Relaxed surfaces of MnFe5 (F-43m)

Miller indices refer to the conventional cell with roughly a = 6.7 Å. A slab's termination, or an adsorbate's site, needn't be the most stable one. Unless it was free, the lattice is the bulk crystal's, which may come from another functional.

A (110) slab (25 Fe and 5 Mn atoms, net moment 84.7 μB), relaxed in r2SCAN with the first 12 atoms held:
30
Lattice="4.698 0 0 0 6.644 0 0 0 24.8528" pbc="T T F"
Mn 0 0 10.666
Fe 2.349 1.661 10.666
Fe 1.177 4.154 10.666
Fe 3.521 4.154 10.666
Fe 0 2.49 11.842
Fe 2.349 5.812 11.838
Fe 1.172 0.832 13.015
Fe 3.526 0.832 13.015
Mn 2.349 3.322 13.015
Fe 0 4.983 13.015
Fe 0 2.49 14.187
Fe 2.349 5.812 14.191
Fe 0 2.857 7.114
Fe 2.349 5.472 7.115
Fe 1.17 0.817 8.113
Fe 3.528 0.817 8.113
Mn 2.349 3.264 8.432
Fe 0 4.997 8.445
Fe 0 2.443 9.424
Fe 2.349 5.843 9.427
Mn 0 0.029 15.376
Fe 2.349 1.647 15.395
Fe 1.179 4.15 15.364
Fe 3.519 4.15 15.364
Fe 0 2.48 16.627
Fe 2.349 5.848 16.596
Fe 0 5.014 17.448
Mn 2.349 3.311 17.61
Fe 1.166 0.796 17.835
Fe 3.532 0.796 17.835

A (110) slab (50 Fe and 10 Mn atoms, net moment 170.4 μB), relaxed in r2SCAN:
60
Lattice="6.644 0 0 0 9.3961 0 0 0 26.0294" pbc="T T F"
Fe 2.84 4.79 7.132
Fe 5.552 6.942 7.139
Fe 0.767 1.161 8.092
Fe 0.833 3.538 8.071
Fe 0.836 5.871 8.213
Fe 0.791 8.222 8.152
Mn 3.307 2.375 8.362
Fe 4.987 4.789 8.51
Mn 3.299 7.031 8.451
Fe 5.043 9.302 8.515
Fe 2.441 0.011 9.401
Fe 5.871 2.368 9.397
Fe 2.47 4.687 9.432
Fe 5.827 7.044 9.462
Mn 0.017 0.004 10.635
Fe 4.158 1.178 10.598
Fe 1.654 2.343 10.606
Mn 0.009 4.695 10.645
Fe 1.653 7.054 10.649
Fe 4.164 3.521 10.653
Fe 4.15 5.869 10.721
Fe 4.138 8.222 10.678
Fe 2.469 0.02 11.81
Fe 5.825 2.344 11.811
Fe 2.476 4.682 11.842
Fe 5.825 7.051 11.843
Fe 4.978 0.008 13.006
Fe 0.829 1.178 13.017
Mn 3.335 2.349 13.015
Fe 0.829 3.52 13.013
Fe 4.978 4.69 13.024
Fe 0.833 5.866 13.017
Mn 3.311 7.047 13.015
Fe 0.833 8.229 13.012
Fe 2.476 0.016 14.187
Fe 5.825 2.354 14.218
Fe 2.469 4.678 14.219
Fe 5.825 7.043 14.186
Fe 4.15 8.225 15.309
Mn 0.009 0.003 15.384
Fe 4.164 1.177 15.377
Fe 1.654 2.355 15.423
Fe 4.158 3.52 15.432
Mn 0.017 4.694 15.395
Fe 4.138 5.872 15.351
Fe 1.653 7.04 15.381
Fe 2.47 0.011 16.597
Fe 5.871 2.33 16.632
Fe 2.441 4.687 16.628
Fe 5.827 7.05 16.567
Fe 5.043 4.792 17.514
Fe 4.987 9.305 17.519
Mn 3.299 7.063 17.579
Mn 3.307 2.323 17.667
Fe 0.836 8.223 17.817
Fe 0.767 3.537 17.937
Fe 0.791 5.872 17.877
Fe 0.833 1.16 17.958
Fe 5.552 7.152 18.89
Fe 2.84 9.304 18.897

A (100) slab (40 Fe and 8 Mn atoms, net moment 134.6 μB), relaxed in r2SCAN with the first 16 atoms held:
48
Lattice="6.644 0 0 0 6.644 0 0 0 27.5681" pbc="T T F"
Fe 4.154 0.832 12.126
Fe 5.812 2.49 12.126
Fe 0.832 4.154 12.126
Fe 2.49 5.812 12.126
Fe 1.661 1.661 12.955
Fe 4.983 4.983 12.955
Fe 5.812 0.832 13.784
Fe 4.154 2.49 13.784
Fe 2.49 4.154 13.784
Fe 0.832 5.812 13.784
Mn 3.322 0 14.616
Mn 0 3.322 14.616
Fe 0.832 0.832 15.448
Fe 2.49 2.49 15.448
Fe 4.154 4.154 15.448
Fe 5.812 5.812 15.448
Fe 4.486 2.158 7.353
Fe 2.158 4.486 7.353
Mn 3.322 0 8.147
Mn 0 3.322 8.147
Fe 0.81 0.81 8.692
Fe 2.501 2.501 8.683
Fe 4.143 4.143 8.683
Fe 5.834 5.834 8.692
Fe 5.01 1.634 9.66
Fe 1.634 5.01 9.66
Fe 2.477 0.84 10.447
Fe 0.84 2.477 10.447
Fe 5.804 4.167 10.447
Fe 4.167 5.804 10.447
Mn 0 0 11.268
Mn 3.322 3.322 11.266
Fe 4.977 1.667 16.304
Fe 1.667 4.977 16.304
Fe 2.494 0.824 17.135
Fe 0.824 2.494 17.135
Fe 5.82 4.15 17.135
Fe 4.15 5.82 17.135
Mn 0 0 17.915
Mn 3.322 3.322 17.926
Fe 4.147 0.853 18.867
Fe 5.791 2.497 18.867
Fe 0.853 4.147 18.867
Fe 2.497 5.791 18.867
Fe 1.528 1.528 19.432
Fe 5.116 5.116 19.432
Fe 5.843 0.801 20.484
Fe 0.801 5.843 20.484

A (311) slab (30 Fe and 6 Mn atoms, net moment 102 μB), relaxed in r2SCAN with the first 12 atoms held:
36
Lattice="4.698 0 0 -2.349 7.7908 0 0 0 25.5488" pbc="T T F"
Mn 2.349 0.708 11.147
Fe 1.177 3.188 11.396
Fe 3.521 3.188 11.396
Fe 2.349 7.084 11.399
Fe 0 5.666 11.647
Fe 0 1.414 12.399
Mn 2.349 4.958 13.15
Fe 0 3.543 13.402
Fe -1.177 7.437 13.399
Fe 1.177 7.437 13.399
Fe 2.349 2.125 13.651
Fe 0 5.663 14.402
Mn 0 0.072 7.204
Fe 1.152 2.68 7.298
Fe 3.546 2.68 7.298
Fe 0 6.071 7.307
Fe 2.349 4.912 7.933
Fe 2.349 0.728 8.203
Mn 0 4.234 9.203
Fe -1.166 6.744 9.317
Fe 1.166 6.744 9.317
Fe 2.349 2.816 9.357
Fe 0 1.438 9.59
Fe 2.349 4.967 10.437
Mn 0 1.4 15.149
Fe 1.182 3.917 15.435
Fe 3.516 3.917 15.435
Fe 0 7.771 15.455
Fe 2.349 6.359 15.73
Fe 2.349 2.106 16.376
Mn 0 5.666 17.15
Fe 0 2.794 17.394
Fe 1.137 0.364 17.484
Fe 3.561 0.364 17.484
Fe 2.349 4.169 17.565
Fe 2.349 6.294 18.397

A (111) slab (15 Fe and 3 Mn atoms, net moment 51.3 μB), relaxed in r2SCAN with the first 8 atoms held:
18
Lattice="4.698 0 0 -2.349 4.0686 0 0 0 25.311" pbc="T T F"
Fe 2.349 1.356 10.499
Mn 0 2.712 10.976
Fe 1.177 0.679 12.414
Fe 3.521 0.679 12.414
Fe 2.349 2.71 12.414
Fe 0 2.712 13.853
Fe 0 0 14.335
Mn 2.349 1.356 14.812
Mn 0 0 7.239
Fe -1.161 2.042 8.558
Fe 1.161 2.042 8.558
Fe 0 4.053 8.558
Fe 0 0 9.962
Fe 0 1.36 16.327
Fe -1.171 3.389 16.327
Fe 1.171 3.389 16.327
Fe 2.349 1.356 17.449
Fe 0 2.712 18.265

A (331) slab (35 Fe and 7 Mn atoms, net moment 120.8 μB), relaxed in r2SCAN with the first 16 atoms held:
42
Lattice="4.698 0 0 2.349 10.2392 0 0 0 24.7609" pbc="T T F"
Mn 2.349 3.772 10.381
Fe 1.172 1.349 10.952
Fe 3.526 1.349 10.952
Fe 2.349 6.466 10.955
Fe 2.349 9.161 11.524
Fe 4.698 3.231 11.713
Mn 4.698 7.545 11.905
Fe 2.349 -0.001 12.479
Fe 1.177 5.121 12.476
Fe 3.521 5.121 12.476
Fe 2.349 2.695 13.048
Fe 2.349 7.004 13.237
Mn 4.698 1.078 13.429
Fe 4.698 3.771 14.003
Fe 3.526 8.893 14.001
Fe 5.87 8.893 14.001
Fe 4.698 1.732 7.19
Mn 4.698 6.341 7.415
Fe 1.175 3.894 7.732
Fe 3.523 3.894 7.732
Fe 4.698 9.473 7.797
Fe 2.349 1.63 8.6
Fe 2.349 5.765 8.646
Mn 2.349 10.21 8.998
Fe 3.531 7.802 9.301
Fe 5.865 7.802 9.301
Fe 4.698 2.665 9.365
Fe 4.698 5.362 9.948
Fe 4.698 9.671 10.16
Fe 4.698 6.48 14.597
Fe 2.349 0.542 14.82
Mn 2.349 4.904 14.934
Fe 1.179 2.438 15.612
Fe 3.519 2.438 15.612
Fe 2.349 7.573 15.605
Fe 2.349 10.223 15.928
Fe 4.698 4.427 16.324
Mn 4.698 8.606 16.396
Fe 2.349 0.962 17.134
Fe 3.512 6.245 17.182
Fe 5.884 6.245 17.182
Fe 2.349 3.934 17.308

A (210) slab (70 Fe and 14 Mn atoms, net moment 242.2 μB), relaxed in r2SCAN:
84
Lattice="6.644 0 0 0 14.8565 0 0 0 24.6796" pbc="T T F"
Mn 6.593 14.823 7.282
Fe 2.531 13.764 7.393
Fe 1.062 2.474 7.475
Fe 5.781 6.391 7.463
Fe 4.415 9.844 7.523
Fe 2.56 11.503 8.045
Fe 5.854 4.112 8.083
Fe 1.509 5.204 8.084
Fe 0.73 7.851 8.149
Fe 4.871 12.684 8.099
Fe 4.033 0.437 8.153
Mn 3.327 3.03 8.73
Mn 0.045 10.409 8.742
Fe 5.823 1.867 8.91
Fe 4.157 5.552 8.909
Fe 2.528 9.298 8.939
Fe 0.867 12.971 8.906
Fe 1.66 0.717 9.354
Fe 5.015 8.166 9.409
Fe 2.467 7.061 9.645
Fe 0.829 3.33 9.679
Fe 4.176 10.768 9.67
Fe 5.772 14.482 9.684
Mn 6.605 5.958 10.094
Mn 3.289 13.381 10.097
Fe 4.141 1.137 10.44
Fe 0.837 8.539 10.444
Fe 2.473 4.853 10.481
Fe 5.821 12.259 10.486
Fe 4.976 3.722 10.822
Fe 1.663 11.144 10.833
Fe 2.472 2.609 11.245
Fe 4.143 6.328 11.194
Fe 0.831 13.746 11.199
Fe 5.801 10.027 11.252
Mn 6.629 1.481 11.568
Mn 3.314 8.91 11.584
Fe 2.484 0.371 11.969
Fe 0.817 4.089 11.959
Fe 5.804 7.798 11.983
Fe 4.145 11.515 11.964
Fe 1.647 6.685 12.34
Fe 4.98 14.114 12.34
Fe 4.145 1.855 12.716
Fe 5.804 5.573 12.697
Fe 0.817 9.282 12.721
Fe 2.484 13 12.71
Mn 3.314 4.461 13.095
Mn 6.629 11.889 13.112
Fe 5.801 3.344 13.428
Fe 2.472 10.762 13.435
Fe 4.143 7.043 13.486
Fe 0.831 14.481 13.48
Fe 1.663 2.227 13.846
Fe 4.976 9.648 13.858
Fe 5.821 1.112 14.194
Fe 0.837 4.832 14.235
Fe 2.473 8.518 14.198
Fe 4.141 12.234 14.24
Mn 6.605 7.413 14.585
Mn 3.289 14.847 14.583
Fe 4.176 2.603 15.01
Fe 2.467 6.31 15.035
Fe 0.829 10.041 15.001
Fe 5.772 13.745 14.995
Fe 5.015 5.205 15.271
Fe 1.66 12.654 15.325
Fe 2.528 4.073 15.741
Fe 0.867 0.4 15.774
Fe 4.157 7.819 15.77
Fe 5.823 11.504 15.769
Mn 0.045 2.961 15.938
Mn 3.327 10.341 15.949
Fe 0.73 5.52 16.531
Fe 4.033 12.934 16.527
Fe 4.871 0.687 16.581
Fe 2.56 1.868 16.635
Fe 1.509 8.167 16.595
Fe 5.854 9.259 16.597
Fe 4.415 3.527 17.157
Fe 5.781 6.98 17.217
Fe 1.062 10.897 17.205
Fe 2.531 14.464 17.287
Mn 6.593 13.405 17.397

A (211) slab (40 Fe and 8 Mn atoms, net moment 137.9 μB), relaxed in r2SCAN with the first 18 atoms held:
48
Lattice="4.698 0 0 0 11.5078 0 0 0 24.4503" pbc="T T F"
Fe 1.177 10.07 10.529
Fe 3.521 10.07 10.529
Fe 0 0.959 11.209
Fe 2.349 2.398 11.211
Mn 0 3.836 11.209
Fe 0 8.149 11.209
Fe 1.172 6.234 11.885
Fe 3.526 6.234 11.885
Mn 2.349 0 12.565
Fe 2.349 4.313 12.565
Fe 2.349 8.631 12.565
Fe 0 10.07 12.567
Fe 1.177 2.398 13.242
Fe 3.521 2.398 13.242
Fe 0 0.477 13.921
Fe 0 4.795 13.921
Fe 2.349 6.234 13.924
Mn 0 7.672 13.921
Fe 0 2.258 7.048
Fe 2.349 8.303 7.094
Mn 2.349 3.805 7.232
Fe 2.349 0.957 7.367
Fe 1.2 6.321 7.732
Fe 3.498 6.321 7.732
Fe 0 4.327 8.407
Fe 2.349 10.113 8.44
Fe 0 8.591 8.563
Mn 0 11.505 8.551
Fe 1.163 2.411 9.144
Fe 3.535 2.411 9.144
Fe 2.349 4.819 9.805
Fe 0 6.238 9.799
Mn 2.349 7.688 9.822
Fe 2.349 0.477 9.873
Fe 1.183 10.062 14.632
Fe 3.515 10.062 14.632
Fe 2.349 0.948 15.25
Fe 0 2.429 15.33
Mn 2.349 3.804 15.328
Fe 2.349 8.152 15.366
Fe 1.134 6.196 15.993
Fe 3.564 6.196 15.993
Fe 0 8.615 16.412
Mn 0 11.442 16.475
Fe 2.349 10.234 16.77
Fe 0 4.234 16.879
Fe 1.169 2.088 17.309
Fe 3.529 2.088 17.309
